Relaxed structures: amorphous Al71Zr22Ti7 oxide

A learned potential made each cell by melting and quenching, and DFT then relaxed it at 0 K.

A cell of the glass, with its volume free (Al26O61Ti3Zr8), relaxed in r2SCAN+rVV10:
98
Lattice="10.3422 0 0 0 10.3422 0 0 0 10.3422" pbc="T T T"
O 9.966 2.728 0.005
O 8.352 4.959 0.1
O 0.872 0.184 0.219
Zr 4.51 5.619 0.152
Al 1.217 3.462 0.372
Al 6.021 2.807 0.477
O 4.513 3.693 0.529
O 5.391 1.198 0.685
O 0.081 6.968 0.725
O 2.886 6.596 0.813
Al 7.904 9.266 0.794
O 3.121 0.657 1.374
O 5.975 6.019 1.424
Al 1.544 0.064 1.817
O 6.914 3.423 1.847
Al 7.635 5.077 1.848
O 6.639 9.311 1.949
O 8.352 6.812 2.047
O 1.585 3.622 2.087
O 9.229 9.297 2.057
O 1.485 8.683 2.183
Al 10.177 7.789 2.255
O 4.377 8.313 2.287
Zr 4.878 10.327 2.329
Al 2.831 7.657 2.719
O 0.546 0.943 2.942
O 9.169 4.512 2.928
O 8.563 1.775 3.038
Zr 6.28 7.47 3.018
Al 9.275 0.206 3.289
O 5.85 1.392 3.419
Al 7.1 2.605 3.402
Zr 10.293 2.96 3.385
Al 2.487 4.456 3.4
O 2.515 6.152 3.533
O 7.055 5.412 3.687
O 0.079 6.987 3.773
O 3.474 0.82 3.929
O 4.138 3.999 3.883
Al 8.851 6.099 3.987
O 7.905 7.633 4.417
Ti 4.529 2.264 4.492
O 2.783 8.467 4.506
O 5.693 9.135 4.489
O 1.261 4.007 4.623
O 5.098 6.701 4.555
Al 5.657 4.99 4.75
O 6.363 3.221 4.93
O 8.788 10.236 4.949
Al 2.615 10.152 5.103
O 9.585 2.62 5.363
Zr 1.479 6.737 5.46
Al 4.403 8.175 5.536
O 1.164 0.541 5.556
O 9.478 5.623 5.66
Zr 7.351 8.895 5.768
O 4.191 2.368 6.209
Ti 0.143 3.97 6.366
O 0.45 8.093 6.374
O 3.701 9.867 6.435
Zr 9.892 0.862 6.476
O 3.403 6.964 6.503
O 5.57 4.922 6.563
O 1.48 5.199 6.945
O 5.592 8.581 6.987
O 6.534 0.975 7.079
O 7.494 7.157 7.155
Zr 5.788 2.934 7.338
Al 8.809 6.041 7.253
O 0.97 2.801 7.458
Al 4.442 5.95 7.465
O 8.609 9.533 7.48
Ti 4.818 0.006 7.828
O 8.987 4.358 7.759
Al 10.248 8.462 7.973
O 0.474 10.268 8.23
O 8.899 1.737 8.259
Al 2.13 3.951 8.318
Al 7.616 0.393 8.484
O 3.746 4.686 8.462
Al 6.532 7.932 8.523
O 4.676 1.836 8.595
O 9.616 6.88 8.598
O 5.285 6.699 8.878
O 1.481 8.066 9.028
O 6.215 9.682 9.003
O 3.47 10.215 9.207
O 6.876 3.091 9.265
Al 8.643 3.526 9.296
Al 1.827 9.748 9.267
Al 9.959 1.045 9.634
O 2.34 2.571 9.706
O 1.304 4.906 9.677
O 7.692 7.895 10.004
O 8.426 0.244 10.122
Al 1.465 6.638 10.079
Al 3.738 1.499 10.158
Al 8.883 6.617 10.283

A cell of the glass, with its volume free (Al28O64Ti2Zr9), relaxed in r2SCAN+rVV10:
103
Lattice="10.553 0 0 0 10.553 0 0 0 10.553" pbc="T T T"
O 0.837 2.081 0.012
O 5.438 2.29 0.077
Al 4.835 4.038 0.077
O 8.304 1.688 0.154
O 0.808 8.045 0.742
Al 6.996 2.846 0.825
Al 4.565 7.295 0.815
O 9.716 3.945 0.863
O 6.436 9.813 1.079
O 2.911 6.523 1.174
O 8.441 5.999 1.268
Al 3.081 10.398 1.339
Zr 10.021 1.962 1.404
O 9.437 10.288 1.383
O 4.046 8.888 1.62
O 5.7 4.095 1.664
Al 0.312 9.377 1.697
Al 7.917 9.776 2.03
O 1.493 0.088 2.078
O 5.683 6.888 2.202
Al 1.534 7.058 2.161
O 7.871 2.594 2.391
O 4.137 0.707 2.529
Ti 9.427 4.821 2.466
Al 7.417 6.709 2.493
Al 5.31 9.905 2.572
O 0.205 6.01 2.824
O 8.017 8.296 2.981
O 10.302 3.237 3.165
O 0.77 8.532 3.206
O 7.013 0.072 3.329
Al 6.071 4.323 3.329
O 7.686 5.177 3.492
Al 7.107 1.765 3.691
O 2.487 6.815 3.702
O 10.077 0.553 3.892
O 5.655 2.681 3.934
Zr 4.477 7.007 4.008
O 5.265 8.974 4.092
O 1.84 1.93 4.186
Zr 1.395 10.375 4.223
O 5.011 5.13 4.494
Zr 3.82 1.929 4.642
Al 0.675 3.194 4.678
Zr 0.702 7.058 4.911
O 3.341 0.01 5.129
Zr 7.553 8.762 5.146
O 6.629 7.045 5.164
O 9.275 7.209 5.165
O 7.692 1.666 5.348
Al 9.305 1.012 5.368
O 0.498 4.805 5.376
O 3.185 3.588 5.633
O 3.878 7.692 5.743
O 0.934 9.056 5.717
Al 4.462 9.37 5.864
O 10.323 2.306 5.978
O 6.131 10.03 6.218
O 9.118 10.041 6.198
O 4.989 2.012 6.445
Zr 4.792 4.304 6.527
O 6.894 4.252 6.52
Zr 8.046 6.05 6.455
Al 6.497 1.152 6.571
O 1.727 6.519 6.698
Al 0.742 5.116 7.129
O 7.788 7.959 7.188
Al 0.165 9.968 7.192
Al 3.147 7.37 7.418
O 1.59 0.385 7.516
O 3.671 9.121 7.55
O 9.741 5.782 7.603
O 4.505 6.113 7.606
Al 10.237 2.543 7.743
O 1.107 3.591 8.072
O 9.766 0.92 8.206
O 6.96 1.781 8.188
O 8.942 3.51 8.4
Al 7.144 3.791 8.351
O 10.489 8.745 8.403
O 5.267 3.709 8.548
O 7.223 5.777 8.475
Ti 3.015 0.002 8.579
Al 8.716 8.461 8.577
O 3.301 1.898 8.806
Al 5.093 1.907 8.938
Al 5.65 6.438 8.932
O 5.073 0.14 9.028
Al 8.302 0.972 9.132
O 2.394 7.199 9.088
O 7.765 9.825 9.229
Al 1.999 2.856 9.496
Al 0.541 7.501 9.601
O 9.175 7.316 9.795
Zr 9.056 5.282 9.86
O 5.545 7.967 9.852
Al 6.114 9.609 9.888
O 0.66 5.687 9.964
O 7.285 4.085 10.164
Al 2.473 5.765 10.189
O 2.571 10.176 10.244
O 2.992 4.061 10.308
O 4.766 5.782 10.301

A cell of the glass, with its volume free (Al26O61Ti3Zr8), relaxed in r2SCAN+rVV10:
98
Lattice="10.4014 0 0 0 10.4014 0 0 0 10.4014" pbc="T T T"
O 6.73 9.71 0.016
O 3.562 4.241 0.139
Al 6.358 5.852 0.232
O 3.275 6.88 0.769
O 1.507 9.086 0.767
O 4.075 9.902 0.817
O 6.318 1.691 0.902
O 6.034 7.45 0.945
O 8.96 9.522 0.87
Al 2.383 0.245 1.027
Zr 8.253 1.023 1.017
Ti 4.915 3.092 1.028
Zr 9.602 5.413 0.961
Al 2.411 5.191 1.142
O 1.06 3.659 1.183
Al 4.41 8.126 1.298
Al 7.513 8.438 1.304
Al 10.261 8.364 1.277
O 5.999 4.574 1.43
O 0.953 6.298 1.837
O 8.832 7.224 1.804
O 8.51 4.257 1.974
O 1.461 1.114 2.28
O 3.869 2.514 2.331
O 2.674 4.714 2.837
O 8.656 1.346 2.888
Al 1.742 3.042 2.854
Al 7.123 4.428 3.028
O 4.379 8.092 3.036
O 10.328 8.882 3
O 7.241 8.674 3.111
Al 0.837 10.303 3.424
Al 1.284 5.742 3.528
O 6.348 2.855 3.566
O 6.435 5.948 3.605
O 0.573 4.09 3.953
Ti 8.949 7.907 4.013
Ti 5.999 7.565 4.109
O 2.38 9.705 4.121
Al 7.927 2.192 4.231
O 9.937 6.36 4.309
O 2.455 2.41 4.426
Zr 4.438 2.96 4.353
Al 3.242 8.201 4.393
O 8.283 3.914 4.538
O 2.288 6.71 4.677
O 0.358 0.734 4.848
O 4.182 4.577 5.356
O 7.336 7.612 5.43
O 9.577 8.747 5.423
O 4.504 1.202 5.455
Zr 9.84 4.677 5.514
O 4.607 7.896 5.492
Zr 2.354 0.827 5.669
O 8.179 1.37 5.776
Al 2.904 5.568 5.993
Zr 9.662 10.387 6.454
O 1.361 4.867 6.552
O 2.906 9.459 6.713
O 6.058 2.788 6.905
Al 4.952 1.416 7.147
Al 6.945 7.251 7.111
O 0.883 0.964 7.189
O 9.176 3.628 7.246
O 7.09 5.515 7.297
Al 3.997 8.143 7.309
O 3.529 6.425 7.404
O 3.275 1.376 7.706
Zr 7.848 2.182 7.748
O 9.797 6.059 7.734
O 5.709 8.378 7.803
Al 5.832 4.347 7.943
O 0.232 9.05 7.957
O 8.306 0.236 8.082
O 4.068 3.919 8.076
O 8.063 8.093 8.227
Al 0.796 4.885 8.284
O 5.804 0.546 8.446
Al 8.445 4.931 8.542
Al 9.724 7.659 8.498
Zr 1.873 10.12 8.475
Al 6.962 9.501 8.6
O 1.508 3.305 8.747
Al 3.113 2.674 8.961
O 7.158 3.633 9.007
Al 3.658 5.429 8.989
O 2.973 8.455 8.965
O 5.378 5.704 9.216
O 1.922 5.834 9.401
O 9.938 4.4 9.591
O 1.809 1.177 10.013
O 4.287 1.924 10.046
O 8.009 5.94 10.028
O 9.398 1.876 10.086
Al 0.509 2.764 10.106
O 0.066 7.421 10.093
Al 1.952 7.545 10.134
Al 5.35 0.516 10.308

A cell of the glass, with its volume free (Al28O64Ti2Zr9), relaxed in r2SCAN+rVV10:
103
Lattice="10.6182 0 0 0 10.6182 0 0 0 10.6182" pbc="T T T"
Al 4.949 2.036 0.27
Zr 1.739 8.384 0.269
O 9.878 0.235 0.396
O 3.189 1.736 0.618
O 8.472 2.584 0.604
O 10.29 8.158 0.605
O 3.173 7.26 0.85
Al 2.299 3.323 0.944
O 8.958 5.596 0.864
O 7.815 8.198 0.949
O 5.413 9.391 0.868
O 1.103 4.786 1.062
O 5.506 6.47 1.151
Al 8.165 4.101 1.386
Al 5.152 4.781 1.407
Al 9.139 9.371 1.444
O 7.985 0.208 1.609
O 0.999 2.176 1.607
Al 6.207 0.186 1.676
Ti 9.878 1.933 1.913
O 5.506 1.769 1.995
Al 10.346 5.255 2.009
O 3.58 4.142 2.062
O 6.636 4.218 2.251
O 1.513 9.022 2.439
O 9.548 3.768 2.531
Zr 6.245 7.882 2.474
Zr 1.906 0.482 2.943
O 10.443 6.57 3.12
O 10.237 0.711 3.177
Al 6.31 2.75 3.22
O 8.956 8.93 3.219
O 6.411 9.978 3.251
O 3.745 0.052 3.371
Al 1.177 7.697 3.608
O 7.732 1.95 3.722
Al 3.391 3.606 3.722
O 7.485 6.799 3.693
O 2.254 2.315 3.855
Zr 8.301 0.11 4.085
O 5.026 8.126 4.085
Al 9.195 7.364 4.199
O 4.982 3.112 4.261
O 2.315 6.62 4.303
O 5.132 5.729 4.83
Zr 5.028 10.135 4.838
O 0.077 8.266 4.957
O 1.669 0.173 5.055
Al 6.995 6.006 5.286
O 3.016 4.118 5.415
Al 5.034 4.19 5.699
O 6.874 4.246 5.72
Al 2.22 5.69 5.749
O 8.777 6.426 5.739
Al 4.614 7.263 5.664
O 9.475 0.269 5.786
O 7.002 10.346 5.77
Zr 2.418 1.875 5.964
O 4.459 1.186 6.054
O 4.22 8.954 6.265
Zr 0.531 9.693 6.285
O 6.201 7.006 6.623
O 3.425 6.458 6.801
O 0.943 2.589 6.888
O 0.954 6.002 6.957
O 9.187 3.639 7.142
Al 7.446 3.606 7.25
O 1.869 8.667 7.294
Zr 8.256 0.285 7.398
O 4.835 3.587 7.378
Al 5.145 1.569 7.642
O 6.904 1.921 7.56
Zr 9.552 5.684 7.572
O 2.601 0.511 7.752
Al 3.472 9.522 7.782
Al 2.221 7.104 7.964
O 10.194 10.027 8.07
Al 10.431 2.853 8.256
O 7.35 5.058 8.263
Al 6.212 6.395 8.274
O 5.095 10.371 8.346
O 9.185 1.566 8.866
O 9.003 7.021 8.898
O 4.227 2.048 9.119
Al 4.317 4.032 9.077
O 10.536 4.45 9.055
O 4.702 5.781 9.099
O 3.456 8.248 9.114
O 7.8 10.052 9.253
O 0.971 1.934 9.386
O 6.071 7.785 9.398
Al 0.131 0.356 9.483
Al 2.59 1.215 9.491
O 1.377 6.766 9.493
Ti 6.088 9.603 9.695
O 2.688 4.098 9.883
Al 1.238 5.099 9.94
O 1.768 10.269 10.11
Al 4.491 7.172 10.27
Al 8.199 0.999 10.417
O 6.311 0.928 10.468
O 5.304 3.753 10.601
Al 8.909 7.171 10.614

A cell of the glass, with its volume free (Al28O64Ti3Zr8), relaxed in r2SCAN+rVV10:
103
Lattice="10.4269 0 0 0 10.4269 0 0 0 10.4269" pbc="T T T"
O 2.678 5.578 0.211
Al 6.5 3.416 0.313
O 7.878 4.541 0.344
O 5.266 9.588 0.341
O 5.297 6.489 0.436
Ti 1.141 8.041 0.409
O 2.68 8.897 0.402
O 8.081 9.95 0.526
O 0.408 1.299 0.648
Al 9.778 10.22 1.043
Al 6.482 0.032 1.134
O 6.73 1.803 1.14
Zr 2.507 0.354 1.28
O 3.643 2.297 1.275
Al 9.329 4.552 1.523
O 0.642 6.781 1.702
O 5.868 4.088 1.877
O 0.751 9.441 1.875
O 9.041 2.913 2.065
O 0.877 3.908 2.211
Al 0.232 2.207 2.297
Zr 2.182 5.4 2.284
Zr 5.542 6.113 2.41
Al 4.606 3.072 2.539
Al 7.855 1.648 2.627
O 9.399 0.604 2.685
O 3.725 7.052 2.671
O 3.741 10.262 2.791
O 6.782 0.064 2.892
O 6.691 7.618 2.887
O 1.577 1.266 3.031
O 8.935 5.612 3.003
O 3.797 4.538 3.255
Al 10.239 6.825 3.26
Al 3.59 8.601 3.444
O 9.589 8.298 3.895
Al 6.633 9.037 3.889
O 4.956 2.167 3.983
Zr 0.43 10.057 4.029
O 1.27 6.13 4.056
O 7.638 2.491 4.161
O 2.017 8.659 4.241
O 6.197 5.271 4.338
Al 4.389 0.502 4.438
O 4.921 9.099 4.518
Al 7.951 5.417 4.55
O 0.083 1.896 4.87
Al 9.008 2.649 5.32
O 2.886 0.768 5.449
Al 1.763 2.145 5.359
Al 6.37 2.176 5.398
Zr 4.375 4.767 5.356
Al 1.881 7.247 5.399
O 7.503 9.304 5.398
O 9.183 4.393 5.487
O 2.622 3.695 5.572
O 3.624 6.61 5.673
Al 9.007 8.332 5.681
O 5.56 0.695 5.844
O 8.192 6.666 5.782
O 10.315 9.636 5.911
O 0.214 7.09 6.186
O 5.664 3.519 6.317
O 7.9 2.004 6.493
Al 9.889 5.551 6.705
Al 6.18 9.642 6.667
O 5.919 7.755 6.771
O 2.344 8.232 6.887
Al 4.086 7.777 7.13
O 1.586 2.192 7.184
Al 2.283 3.847 7.434
O 4.526 9.525 7.529
Zr 3.253 0.574 7.589
O 0.914 4.959 7.615
O 8.862 8.343 7.631
Ti 7.184 6.752 7.703
O 3.797 4.761 7.758
Zr 0.561 8.572 7.804
Al 5.42 3.659 8.102
O 8.788 5.645 8.081
O 1.387 10.329 8.145
O 7.033 10.42 8.113
Al 8.017 1.715 8.202
O 4.242 2.212 8.236
O 6.175 5.401 8.197
O 9.436 2.935 8.609
O 9.293 0.547 8.724
O 4.165 7.274 8.831
Zr 0.602 1.649 8.994
O 6.854 2.84 8.976
Ti 8.207 9.381 9.081
O 1.054 7.071 9.204
O 1.988 3.501 9.321
Al 8.865 4.431 9.318
O 6.958 7.913 9.256
Al 1.256 5.254 9.47
Al 4.244 5.651 9.581
O 2.682 1.067 9.737
Al 3.506 2.667 9.917
O 4.847 3.938 9.932
Al 5.295 8.055 9.986
O 10.179 9.051 10.012
O 10.234 4.866 10.396
